Relaxed crystal structures

Sr2BN2H (R-3m), relaxed in r2SCAN:
{"group": "R-3m", "cell": {"a": 4.038, "c": 23.745}, "sites": [["Sr", "6c", 0, 0, 0.2408], ["B", "3a", 0, 0, 0], ["N", "6c", 0, 0, 0.0564], ["H", "3b", 0, 0, 0.5]]}

Sr2BN2(N3) (R-3m), relaxed in r2SCAN:
{"group": "R-3m", "cell": {"a": 4.033, "c": 30.945}, "sites": [["Sr", "6c", 0, 0, 0.2618], ["B", "3a", 0, 0, 0], ["N", "6c", 0, 0, 0.0433], ["N", "3b", 0, 0, 0.5], ["N", "6c", 0, 0, 0.462]]}

Sr2BN2(N3) (C2/m), relaxed in r2SCAN:
{"group": "C2/m", "cell": {"a": 10.563, "b": 4.062, "c": 6.944, "beta": 103.68}, "sites": [["Sr", "4i", 0.2632, 0, 0.7868], ["B", "2a", 0, 0, 0], ["N", "4i", 0.1305, 0, 0.0417], ["N", "2d", 0, 0.5, 0.5], ["N", "4i", 0.1143, 0.5, 0.5321]]}

Sr2BN2(N3) (P2/m), relaxed in r2SCAN:
{"group": "P2/m", "cell": {"a": 5.343, "b": 3.981, "c": 6.22, "beta": 92.21}, "sites": [["Sr", "1a", 0, 0, 0], ["Sr", "1h", 0.5, 0.5, 0.5], ["B", "1c", 0, 0, 0.5], ["N", "2m", 0.2005, 0, 0.3743], ["N", "1e", 0.5, 0.5, 0], ["N", "2n", 0.6919, 0.5, 0.0974]]}

Sr2H3(NH2) (Imm2), relaxed in r2SCAN:
{"group": "Imm2", "cell": {"a": 4.641, "b": 5.207, "c": 12.233}, "sites": [["Sr", "2a", 0, 0, 0], ["Sr", "2b", 0, 0.5, 0.2368], ["N", "2a", 0, 0, 0.2104], ["H", "4c", 0.1733, 0, 0.2623], ["H", "2b", 0, 0.5, 0.0332], ["H", "2b", 0, 0.5, 0.4415], ["H", "2a", 0, 0, 0.795]]}

Sr2NH2(NH2) (Imm2), relaxed in r2SCAN:
{"group": "Imm2", "cell": {"a": 3.89, "b": 5.337, "c": 11.249}, "sites": [["Sr", "2a", 0, 0, 0.338], ["Sr", "2a", 0, 0, 0.6768], ["N", "2b", 0, 0.5, 0.307], ["N", "2b", 0, 0.5, 0.6659], ["H", "2b", 0, 0.5, 0.3986], ["H", "4c", 0.2986, 0, 0.107], ["H", "2b", 0, 0.5, -0.0065]]}

Sr2BN2(N3) (P-6m2), relaxed in r2SCAN:
{"group": "P-6m2", "cell": {"a": 4.016, "c": 10.386}, "sites": [["Sr", "2h", "1/3", "2/3", 0.2158], ["B", "1a", 0, 0, 0], ["N", "2g", 0, 0, 0.1291], ["N", "1f", "2/3", "1/3", 0.5], ["N", "2i", "2/3", "1/3", 0.3868]]}
